Relaxed crystal structures

Hg3Bi2P4 (P4/mmm), relaxed in r2SCAN+rVV10:
{"group": "P4/mmm", "cell": {"a": 3.368, "c": 18.901}, "sites": [["Hg", "1a", 0, 0, 0], ["Hg", "2h", 0.5, 0.5, 0.2915], ["Bi", "2h", 0.5, 0.5, 0.1351], ["P", "4i", 0, 0.5, 0.4391]]}

Hg3Bi2P4 (Pm), relaxed in r2SCAN+rVV10:
{"group": "Pm", "cell": {"a": 4.39, "b": 3.307, "c": 15.971, "beta": 97.99}, "sites": [["P", "1a", 0.085, 0, 0.068], ["P", "1b", 0.4228, 0.5, 0.0708], ["P", "1a", 0.8514, 0, 0.9321], ["P", "1b", 0.5177, 0.5, 0.935], ["Hg", "1b", 0.9628, 0.5, 0.2431], ["Hg", "1a", 0.5206, 0, 0.3494], ["Hg", "1b", 1.0781, 0.5, 0.4615], ["Bi", "1a", 0.6482, 0, 0.6016], ["Bi", "1a", 1.2152, 0, 0.7341]]}

Hg3Bi2P4 (F222), relaxed in r2SCAN+rVV10:
{"group": "F222", "cell": {"a": 11.403, "b": 11.295, "c": 14.606}, "sites": [["Bi", "16k", 0.1432, 0.1186, 0.0449], ["P", "16k", 0.347, 0.0919, 0.1289], ["P", "16k", 0.3299, -0.0727, 0.2074], ["Hg", "8g", 0, 0, 0.1877], ["Hg", "4b", 0, 0, 0.5], ["Hg", "4c", 0.25, 0.25, 0.25], ["Hg", "8h", 0.25, 0.25, 0.888]]}

Hg3Bi2P4 (P31m), relaxed in r2SCAN+rVV10:
{"group": "P31m", "cell": {"a": 7.69, "c": 4.548}, "sites": [["Bi", "2b", "1/3", "2/3", 0], ["P", "3c", 0.5362, 0, 0.3279], ["Hg", "3c", 0.257, 0, 0.5831], ["P", "1a", 0, 0, 0.8967]]}

Hg3Bi2P4 (Pm), relaxed in r2SCAN+rVV10:
{"group": "Pm", "cell": {"a": 4.465, "b": 3.285, "c": 121.369, "beta": 89.93}, "sites": [["P", "1a", 0.082, 0, 0.0089], ["P", "1b", 0.412, 0.5, 0.0091], ["P", "1a", 0.9114, 0, 0.9914], ["P", "1b", 0.5796, 0.5, 0.9915], ["P", "1b", 0.0924, 0.5, 0.053], ["P", "1a", 0.4227, 0, 0.053], ["P", "1b", 0.9234, 0.5, 0.0356], ["P", "1a", 0.5928, 0, 0.0356], ["P", "1a", 0.087, 0, 0.0971], ["P", "1b", 0.4173, 0.5, 0.0971], ["P", "1a", 0.918, 0, 0.0796], ["P", "1b", 0.5876, 0.5, 0.0797], ["P", "1b", 0.087, 0.5, 0.1412], ["P", "1a", 0.4173, 0, 0.1412], ["P", "1b", 0.9179, 0.5, 0.1237], ["P", "1a", 0.5875, 0, 0.1237], ["P", "1a", 0.0868, 0, 0.1853], ["P", "1b", 0.4171, 0.5, 0.1853], ["P", "1a", 0.9177, 0, 0.1678], ["P", "1b", 0.5874, 0.5, 0.1678], ["P", "1b", 0.0869, 0.5, 0.2294], ["P", "1a", 0.4173, 0, 0.2294], ["P", "1b", 0.9178, 0.5, 0.2119], ["P", "1a", 0.5875, 0, 0.2119], ["P", "1a", 0.0888, 0, 0.2734], ["P", "1b", 0.4194, 0.5, 0.2735], ["P", "1a", 0.92, 0, 0.256], ["P", "1b", 0.5897, 0.5, 0.256], ["P", "1b", 0.0775, 0.5, 0.3175], ["P", "1a", 0.4098, 0, 0.3177], ["P", "1b", 0.9109, 0.5, 0.3], ["P", "1a", 0.5811, 0, 0.3002], ["Hg", "1a", 0.8566, 0, 0.3403], ["Hg", "1b", 0.3596, 0.5, 0.3534], ["Hg", "1a", 0.8603, 0, 0.3684], ["Hg", "1b", 0.3607, 0.5, 0.3823], ["Hg", "1a", 0.8617, 0, 0.3966], ["Hg", "1b", 0.3627, 0.5, 0.4105], ["Hg", "1a", 0.8633, 0, 0.4246], ["Hg", "1b", 0.3633, 0.5, 0.4386], ["Hg", "1a", 0.8629, 0, 0.4525], ["Hg", "1b", 0.3628, 0.5, 0.4666], ["Hg", "1a", 0.8631, 0, 0.4804], ["Hg", "1b", 0.3637, 0.5, 0.4945], ["Hg", "1a", 0.864, 0, 0.5084], ["Hg", "1b", 0.3637, 0.5, 0.5226], ["Hg", "1a", 0.863, 0, 0.5364], ["Hg", "1b", 0.3619, 0.5, 0.5505], ["Hg", "1a", 0.8608, 0, 0.5644], ["Hg", "1b", 0.3597, 0.5, 0.5784], ["Hg", "1a", 0.8587, 0, 0.5923], ["Hg", "1b", 0.3576, 0.5, 0.6062], ["Hg", "1a", 0.8563, 0, 0.6202], ["Hg", "1b", 0.3551, 0.5, 0.634], ["Hg", "1a", 0.8539, 0, 0.6481], ["Hg", "1b", 0.3528, 0.5, 0.6616], ["Bi", "1a", 0.8517, 0, 0.6787], ["Bi", "1a", 0.3513, 0, 0.6965], ["Bi", "1a", 0.8502, 0, 0.717], ["Bi", "1a", 0.3497, 0, 0.7354], ["Bi", "1a", 0.849, 0, 0.755], ["Bi", "1a", 0.3481, 0, 0.7741], ["Bi", "1a", 0.8477, 0, 0.793], ["Bi", "1a", 0.3467, 0, 0.8125], ["Bi", "1a", 0.8463, 0, 0.8313], ["Bi", "1a", 0.3452, 0, 0.8506], ["Bi", "1a", 0.845, 0, 0.8699], ["Bi", "1a", 0.3437, 0, 0.8885], ["Bi", "1a", 0.8443, 0, 0.9088], ["Bi", "1a", 0.343, 0, 0.9266], ["Bi", "1a", 0.8426, 0, 0.9484], ["Bi", "1a", 0.3419, 0, 0.9656]]}

Hg3Bi2P4 (P1), relaxed in r2SCAN+rVV10:
{"group": "P1", "cell": {"a": 4.457, "b": 6.63, "c": 61.103, "alpha": 92.37, "beta": 90.16, "gamma": 90.01}, "sites": [["P", "1a", 0.085, 0.997, 0.0173], ["P", "1a", 0.0866, 0.4965, 0.0175], ["P", "1a", 0.4159, 0.2464, 0.0177], ["P", "1a", 0.4148, 0.7476, 0.0181], ["P", "1a", 0.9133, -0.0171, 0.9824], ["P", "1a", 0.9117, 0.4843, 0.9828], ["P", "1a", 0.5818, 0.2337, 0.9828], ["P", "1a", 0.5807, 0.7338, 0.9833], ["P", "1a", 0.1048, 0.2802, 0.1051], ["P", "1a", 0.1047, 0.7801, 0.1051], ["P", "1a", 0.4348, 1.0302, 0.1052], ["P", "1a", 0.4349, 0.5302, 0.1051], ["P", "1a", 0.9336, 0.2669, 0.0704], ["P", "1a", 0.9333, 0.767, 0.0704], ["P", "1a", 0.6031, 1.017, 0.0704], ["P", "1a", 0.6032, 0.5168, 0.0704], ["P", "1a", 0.1051, 1.0634, 0.1927], ["P", "1a", 0.1051, 0.5634, 0.1927], ["P", "1a", 0.4354, 0.3134, 0.1927], ["P", "1a", 0.4354, 0.8134, 0.1927], ["P", "1a", 0.934, 1.0502, 0.158], ["P", "1a", 0.934, 0.5502, 0.158], ["P", "1a", 0.6039, 0.3002, 0.158], ["P", "1a", 0.6039, 0.8001, 0.158], ["P", "1a", 0.1026, 0.3466, 0.2804], ["P", "1a", 0.1026, 0.8466, 0.2804], ["P", "1a", 0.4346, 1.0967, 0.2807], ["P", "1a", 0.4345, 0.5967, 0.2807], ["P", "1a", 0.933, 0.3333, 0.2455], ["P", "1a", 0.9331, 0.8333, 0.2455], ["P", "1a", 0.6035, 1.0834, 0.2458], ["P", "1a", 0.6035, 0.5834, 0.2458], ["Hg", "1a", 0.8638, 1.1155, 0.3262], ["Hg", "1a", 0.8636, 0.6149, 0.3262], ["Hg", "1a", 0.3672, 0.3649, 0.3501], ["Hg", "1a", 0.3669, 0.8646, 0.3498], ["Hg", "1a", 0.8706, 0.9627, 0.3822], ["Hg", "1a", 0.8712, 0.4638, 0.3824], ["Hg", "1a", 0.3721, 0.1781, 0.4075], ["Hg", "1a", 0.3734, 0.6785, 0.4077], ["Hg", "1a", 0.8751, 0.85, 0.437], ["Hg", "1a", 0.8737, 0.3512, 0.4368], ["Hg", "1a", 0.3777, 0.0928, 0.4631], ["Hg", "1a", 0.3734, 0.5892, 0.4636], ["Hg", "1a", 0.8823, 0.8791, 0.4904], ["Hg", "1a", 0.8718, 0.375, 0.4912], ["Hg", "1a", 0.3704, 0.1922, 0.5184], ["Hg", "1a", 0.3874, 0.6985, 0.5174], ["Hg", "1a", 0.87, 1.0296, 0.5461], ["Hg", "1a", 0.8921, 0.5342, 0.5448], ["Hg", "1a", 0.3974, 0.3694, 0.5722], ["Hg", "1a", 0.3702, 0.8604, 0.5733], ["Hg", "1a", 0.8711, 0.6923, 0.6019], ["Hg", "1a", 0.9031, 0.2066, 0.6], ["Hg", "1a", 0.4098, 0.0196, 0.6256], ["Hg", "1a", 0.3683, 0.5129, 0.6296], ["Bi", "1a", 0.9283, 0.879, 0.6612], ["Bi", "1a", 0.8571, 0.3366, 0.6643], ["Bi", "1a", 0.362, 0.3937, 0.6991], ["Bi", "1a", 0.4256, 0.849, 0.6963], ["Bi", "1a", 0.9352, 0.9057, 0.7391], ["Bi", "1a", 0.8516, 0.3599, 0.742], ["Bi", "1a", 0.3558, 0.4204, 0.7766], ["Bi", "1a", 0.4358, 0.8721, 0.7739], ["Bi", "1a", 0.9379, 0.9348, 0.8171], ["Bi", "1a", 0.848, 0.3899, 0.8199], ["Bi", "1a", 0.3514, 0.4504, 0.8542], ["Bi", "1a", 0.4404, 0.9008, 0.8515], ["Bi", "1a", 0.9328, -0.0353, 0.896], ["Bi", "1a", 0.8477, 0.4232, 0.8984], ["Bi", "1a", 0.3499, 0.4796, 0.9323], ["Bi", "1a", 0.4364, 0.9326, 0.93]]}

Hg3Bi2P4 (C2/m), relaxed in r2SCAN+rVV10:
{"group": "C2/m", "cell": {"a": 11.767, "b": 11.216, "c": 4.883, "beta": 135.49}, "sites": [["Hg", "2a", 0, 0, 0], ["Hg", "4g", 0, 0.2942, 0], ["Bi", "4i", 0.3068, 0, 0.2651], ["P", "8j", 0.2611, 0.3172, 0.1829]]}

Hg3Bi2P4 (Cm), relaxed in r2SCAN+rVV10:
{"group": "Cm", "cell": {"a": 122.79, "b": 3.313, "c": 4.409, "beta": 90.05}, "sites": [["P", "2a", 0.0086, 0, 0.085], ["P", "2a", 0.5089, 0, 0.4179], ["P", "2a", 0.9912, 0, 0.916], ["P", "2a", 0.4915, 0, 0.5813], ["P", "2a", 0.5522, 0, 0.0968], ["P", "2a", 0.0522, 0, 0.4301], ["P", "2a", 0.5349, 0, 0.9296], ["P", "2a", 0.0349, 0, 0.5961], ["P", "2a", 0.0957, 0, 0.0979], ["P", "2a", 0.5957, 0, 0.4314], ["P", "2a", 0.0784, 0, 0.9309], ["P", "2a", 0.5784, 0, 0.5975], ["P", "2a", 0.6393, 0, 0.0897], ["P", "2a", 0.1394, 0, 0.4252], ["P", "2a", 0.6219, 0, 0.9251], ["P", "2a", 0.122, 0, 0.5923], ["Hg", "2a", 0.1618, 0, 0.8682], ["Hg", "2a", 0.6754, 0, 0.3719], ["Hg", "2a", 0.1897, 0, 0.8729], ["Bi", "2a", 0.7073, 0, 0.3738], ["Bi", "2a", 0.7245, 0, 0.8744], ["Hg", "2a", 0.2422, 0, 0.3747], ["Hg", "2a", 0.7561, 0, 0.875], ["Hg", "2a", 0.2701, 0, 0.3754], ["Bi", "2a", 0.7876, 0, 0.876], ["Bi", "2a", 0.8049, 0, 0.3765], ["Hg", "2a", 0.3222, 0, 0.8769], ["Hg", "2a", 0.8362, 0, 0.3772], ["Hg", "2a", 0.3501, 0, 0.8775], ["Bi", "2a", 0.8676, 0, 0.3781], ["Bi", "2a", 0.8848, 0, 0.8784], ["Hg", "2a", 0.4023, 0, 0.3787], ["Hg", "2a", 0.9164, 0, 0.8787], ["Hg", "2a", 0.4305, 0, 0.3788], ["Bi", "2a", 0.9487, 0, 0.8782], ["Bi", "2a", 0.9657, 0, 0.3787]]}

Hg3Bi2P4 (P-1), relaxed in r2SCAN+rVV10:
{"group": "P-1", "cell": {"a": 3.258, "b": 6.211, "c": 45.17, "alpha": 93.85, "beta": 92.96, "gamma": 90.02}, "sites": [["Hg", "2i", 0.3068, 0.2796, 0.3546], ["Hg", "2i", 0.065, 0.7954, 0.3623], ["Hg", "2i", 0.3313, 0.3452, 0.4728], ["Hg", "2i", 0.1213, 0.8458, 0.4714], ["Hg", "2i", 0.169, 0.8904, 0.5839], ["Hg", "2i", 0.4408, 0.4062, 0.5842], ["Bi", "2i", 0.3773, 0.7637, 0.8292], ["Bi", "2i", 0.2842, 0.3817, 0.7049], ["Bi", "2i", 0.5165, 0.2668, 0.0233], ["Bi", "2i", 0.4676, 0.2204, 0.9548], ["P", "2i", 0.0685, 0.3184, 0.095], ["P", "2i", 0.1611, 0.8075, 0.2231], ["P", "2i", 0.0871, 0.6448, 0.1208], ["P", "2i", 0.1862, 0.0952, 0.2573], ["P", "2i", 0.2918, 0.9537, 0.7114], ["P", "2i", 0.3897, 0.3585, 0.8468], ["P", "2i", 0.3306, 0.406, 0.7651], ["P", "2i", 0.4194, 0.8731, 0.888]]}

BiP4 (Amm2), no spin, relaxed in r2SCAN+rVV10:
{"group": "Amm2", "cell": {"a": 3.261, "b": 10.805, "c": 6.771}, "sites": [["Bi", "2a", 0, 0, 0], ["P", "4d", 0, 0.1665, 0.294], ["P", "4e", 0.5, 0.1052, 0.4856]]}
